Relaxed structures: R-3m CuAlO2(01-12) on Cmc21 BaMgF4(010)

3 cells of CuAlO2(01-12) on 2 of BaMgF4(010), with [01-1-1] along [001]; the film is strained by −2.0% and −3.4% in the plane and +1.9% along its normal. The learned potential PET-MAD placed the film on the substrate, for up to three pairs of terminations. DFT then relaxed up to 6 Å on each side of the interface, with the rest of the substrate held and the rest of the film rigid, and the same atoms of each slab alone.

The strained slab of R-3m CuAlO2(01-12) alone (24 Al, 24 Cu and 48 O atoms), relaxed in r2SCAN+rVV10:
96
Lattice="0 5.7646 0 -8.217 0 0 0 0 32" pbc="T T F"
O -6.853 0.124 7.023
O -4.114 0.124 7.023
O -1.375 0.124 7.023
Cu -6.853 4.137 7.581
Cu -4.114 4.137 7.581
Cu -1.375 4.137 7.581
Al -5.484 1.077 7.655
Al -2.745 1.077 7.655
Al -0.006 1.077 7.655
O -6.853 2.346 8.054
O -4.114 2.346 8.054
O -1.375 2.346 8.054
O -5.484 0.752 9.48
O -2.745 0.752 9.48
O -0.006 0.752 9.48
Al -6.853 1.9 9.982
Al -4.114 1.9 9.982
Al -1.375 1.9 9.982
Cu -5.483 4.763 10.01
Cu -2.744 4.764 10.01
Cu -0.005 4.764 10.01
O -5.484 3.016 10.538
O -2.744 3.016 10.538
O -0.006 3.016 10.538
O -6.854 1.377 11.84
O -4.114 1.377 11.84
O -1.376 1.377 11.84
Al -5.484 2.506 12.397
Al -2.745 2.506 12.397
Al -0.006 2.506 12.397
Cu -6.853 5.388 12.396
Cu -4.114 5.388 12.396
Cu -1.375 5.388 12.396
O -6.854 3.642 12.941
O -4.115 3.642 12.941
O -1.376 3.642 12.941
O -5.484 2.039 14.254
O -2.745 2.039 14.254
O -0.006 2.039 14.254
Cu -5.484 0.293 14.798
Cu -2.745 0.293 14.798
Cu -0.006 0.293 14.798
Al -6.854 3.175 14.799
Al -4.114 3.175 14.799
Al -1.375 3.175 14.799
O -5.484 4.312 15.344
O -2.745 4.312 15.344
O -0.006 4.312 15.344
O -6.854 2.709 16.657
O -4.115 2.709 16.657
O -1.376 2.709 16.657
Cu -6.853 0.963 17.201
Cu -4.114 0.963 17.201
Cu -1.375 0.963 17.201
Al -5.484 3.845 17.201
Al -2.745 3.845 17.201
Al -0.006 3.845 17.201
O -6.854 4.981 17.746
O -4.115 4.981 17.746
O -1.376 4.981 17.746
O -5.484 3.378 19.059
O -2.745 3.378 19.059
O -0.006 3.378 19.059
Cu -5.484 1.632 19.603
Cu -2.745 1.632 19.603
Cu -0.006 1.632 19.603
Al -6.854 4.515 19.604
Al -4.114 4.515 19.604
Al -1.375 4.515 19.604
O -5.484 5.644 20.152
O -2.745 5.644 20.152
O -0.006 5.644 20.152
O -6.853 4.012 21.46
O -4.114 4.012 21.46
O -1.375 4.012 21.46
Cu -6.852 2.267 21.99
Cu -4.113 2.267 21.99
Cu -1.374 2.267 21.99
Al -5.484 5.13 22.014
Al -2.745 5.13 22.014
Al -0.006 5.13 22.014
O -6.854 0.513 22.51
O -4.115 0.513 22.51
O -1.376 0.513 22.51
O -5.485 4.694 23.947
O -2.746 4.694 23.947
O -0.007 4.694 23.947
Al -6.854 0.193 24.346
Al -4.115 0.193 24.346
Al -1.376 0.193 24.346
Cu -5.484 2.908 24.438
Cu -2.745 2.908 24.438
Cu -0.006 2.908 24.438
O -5.485 1.149 24.974
O -2.746 1.149 24.974
O -0.007 1.149 24.974
